Relaxed surfaces of RuS2 (Pbca)

Miller indices refer to the conventional cell with roughly a = 5.6 Å, b = 5.7 Å, c = 11.3 Å. A slab's termination, or an adsorbate's site, needn't be the most stable one. Unless it was free, the lattice is the bulk crystal's, which may come from another functional.

A (001) slab (8 Ru and 16 S atoms), relaxed in r2SCAN:
24
Lattice="5.639 0 0 0 5.6937 0 0 0 24.1237" pbc="T T F"
S 0.654 0.353 7.316
S 2.166 3.2 7.316
Ru 2.766 1.089 7.931
Ru 0.054 3.936 7.931
S 4.978 1.725 8.38
S 3.48 4.572 8.38
S 2.161 1.094 10.051
S 0.659 3.941 10.051
Ru 0.011 1.833 10.677
Ru 2.809 4.68 10.677
S 3.476 2.446 11.261
S 4.982 5.293 11.261
S 0.657 2.446 12.863
S 2.163 5.293 12.863
Ru 2.83 1.833 13.446
Ru 5.628 4.68 13.446
S 4.98 1.094 14.073
S 3.478 3.941 14.073
S 2.159 1.725 15.743
S 0.661 4.572 15.743
Ru 5.585 1.089 16.193
Ru 2.873 3.936 16.193
S 3.473 0.353 16.807
S 4.985 3.2 16.807

A (001) slab (8 Ru and 16 S atoms), relaxed in r2SCAN:
24
Lattice="5.639 0 0 0 5.6937 0 0 0 24.1086" pbc="T T F"
S 2.167 1.7 7.235
S 0.652 4.547 7.235
Ru 0.046 0.971 7.937
Ru 2.773 3.818 7.937
S 3.453 0.381 8.408
S 5.006 3.228 8.408
S 0.639 0.397 10.007
S 2.18 3.243 10.007
Ru 2.823 1.037 10.608
Ru 5.636 3.884 10.608
S 4.974 1.726 11.252
S 3.484 4.573 11.252
S 2.155 1.121 12.857
S 0.665 3.968 12.857
Ru 0.003 1.81 13.5
Ru 2.816 4.657 13.5
S 3.459 2.45 14.102
S 5 5.297 14.102
S 0.633 2.466 15.701
S 2.186 5.313 15.701
Ru 2.866 1.876 16.172
Ru 5.593 4.722 16.172
S 4.987 1.147 16.874
S 3.472 3.994 16.874

A (010) slab (16 Ru and 32 S atoms), relaxed in r2SCAN:
48
Lattice="5.639 0 0 0 11.3127 0 0 0 24.9839" pbc="T T F"
S 0.628 7.742 7.267
S 3.448 9.227 7.267
S 4.957 0.808 7.943
S 2.137 4.848 7.943
Ru 2.748 7.093 7.955
Ru 5.568 9.876 7.955
S 4.965 6.47 8.463
S 2.146 10.499 8.463
Ru 2.869 1.418 8.726
Ru 0.05 4.239 8.726
S 0.643 2.025 9.23
S 3.462 3.632 9.23
S 2.204 7.672 10.032
S 5.023 9.297 10.032
Ru 0.014 7.067 10.668
Ru 2.834 9.902 10.668
S 3.479 0.81 10.761
S 0.659 4.847 10.761
S 3.496 6.457 11.369
S 0.677 10.512 11.369
Ru 5.621 1.448 11.476
Ru 2.802 4.208 11.476
S 2.159 2.029 12.111
S 4.978 3.627 12.111
S 0.661 7.685 12.873
S 3.48 9.284 12.873
Ru 2.837 7.105 13.508
Ru 0.018 9.864 13.508
S 4.962 0.8 13.615
S 2.143 4.856 13.615
S 4.98 6.466 14.223
S 2.16 10.503 14.223
Ru 2.805 1.411 14.316
Ru 5.625 4.245 14.316
S 0.616 2.016 14.952
S 3.435 3.641 14.952
S 2.177 7.681 15.754
S 4.996 9.288 15.754
Ru 5.589 7.074 16.258
Ru 2.77 9.895 16.258
S 3.493 0.814 16.521
S 0.674 4.842 16.521
Ru 0.071 1.436 17.029
Ru 2.891 4.22 17.029
S 3.502 6.464 17.041
S 0.682 10.505 17.041
S 2.191 2.085 17.717
S 5.011 3.571 17.717

A (100) slab (16 Ru and 32 S atoms), relaxed in r2SCAN:
48
Lattice="5.6937 0 0 0 11.3127 0 0 0 24.1862" pbc="T T F"
S 1.718 0.783 7.246
S 1.129 6.439 7.246
S 3.245 3.639 7.259
S 5.296 9.296 7.259
Ru 3.839 1.511 7.957
Ru 1.06 4.249 7.98
Ru 4.702 7.167 7.957
Ru 1.786 9.906 7.98
S 0.406 2.036 8.475
S 4.548 4.864 8.505
S 2.441 7.692 8.475
S 3.992 10.52 8.505
S 3.259 2.002 10.029
S 1.712 4.838 10.012
S 5.281 7.658 10.029
S 1.134 10.495 10.012
Ru 1.041 1.422 10.683
Ru 3.867 4.195 10.68
Ru 1.806 7.078 10.683
Ru 4.674 9.851 10.68
S 0.385 3.61 11.332
S 2.461 9.266 11.332
S 4.592 0.788 11.355
S 3.948 6.444 11.355
S 1.745 0.788 12.831
S 1.102 6.444 12.831
S 3.232 3.61 12.854
S 5.308 9.266 12.854
Ru 3.888 1.422 13.503
Ru 1.02 4.195 13.506
Ru 4.653 7.078 13.503
Ru 1.827 9.851 13.506
S 0.413 2.002 14.157
S 4.559 4.838 14.174
S 2.434 7.658 14.157
S 3.981 10.495 14.174
S 3.252 2.036 15.712
S 1.701 4.864 15.681
S 5.288 7.692 15.712
S 1.146 10.52 15.681
Ru 0.992 1.511 16.229
Ru 3.907 4.249 16.206
Ru 1.855 7.167 16.229
Ru 4.633 9.906 16.206
S 4.565 0.783 16.941
S 0.398 3.639 16.927
S 3.976 6.439 16.941
S 2.449 9.296 16.927

A (102) slab (24 Ru and 48 S atoms), relaxed in r2SCAN:
72
Lattice="5.6937 0 0 0 15.974 0 0 0 26.6308" pbc="T T F"
S 2.185 3.257 7.409
S 0.661 11.244 7.409
S 4.075 0.23 8.289
S 5.311 1.938 8.29
S 4.465 8.217 8.289
S 3.23 9.925 8.29
Ru 1.898 1.212 8.451
Ru 0.948 9.199 8.451
Ru 2.2 5.071 8.634
Ru 0.646 13.058 8.634
S 4.344 4.98 9.107
S 4.197 12.967 9.107
S 1.614 7.16 9.396
S 1.233 15.147 9.396
Ru 4.79 3.021 10.316
Ru 3.788 6.979 10.258
Ru 3.751 11.008 10.316
Ru 4.753 14.966 10.258
S 2.565 2.151 10.367
S 1.256 3.98 10.361
S 0.281 10.138 10.367
S 1.591 11.967 10.361
S 0.341 7.019 11.219
S 2.506 15.006 11.219
S 5.35 1.054 11.416
S 3.191 9.041 11.416
Ru 1.867 1.018 12.295
S 3.228 5.892 12.253
Ru 0.98 9.005 12.295
S 5.313 13.879 12.253
S 4.565 4.139 12.361
Ru 1.029 5.069 12.372
S 3.976 12.126 12.361
Ru 1.818 13.056 12.372
S 4.008 0.991 13.185
S 4.533 8.978 13.185
S 1.686 3.088 13.446
S 1.161 11.075 13.446
Ru 3.827 3.061 14.336
Ru 3.876 6.997 14.259
S 1.718 7.927 14.27
Ru 4.714 11.048 14.336
Ru 4.665 14.984 14.259
S 1.129 15.914 14.27
S 0.381 6.174 14.378
S 2.466 14.161 14.378
S 0.344 3.025 15.215
S 2.503 11.012 15.215
S 3.188 5.048 15.412
S 5.353 13.035 15.412
S 4.438 0.099 16.269
Ru 0.904 1.058 16.314
S 3.128 1.929 16.264
S 4.103 8.086 16.269
Ru 1.943 9.045 16.314
S 5.412 9.916 16.264
Ru 0.941 5.087 16.373
Ru 1.906 13.074 16.373
S 4.461 4.907 17.235
S 4.08 12.894 17.235
S 1.497 7.086 17.523
S 1.35 15.073 17.523
Ru 5.047 6.995 17.997
Ru 3.493 14.982 17.997
Ru 3.795 2.868 18.18
Ru 4.745 10.855 18.18
S 0.383 2.141 18.341
S 1.618 3.85 18.341
S 2.464 10.128 18.341
S 1.229 11.837 18.341
S 3.508 0.822 19.221
S 5.032 8.809 19.221
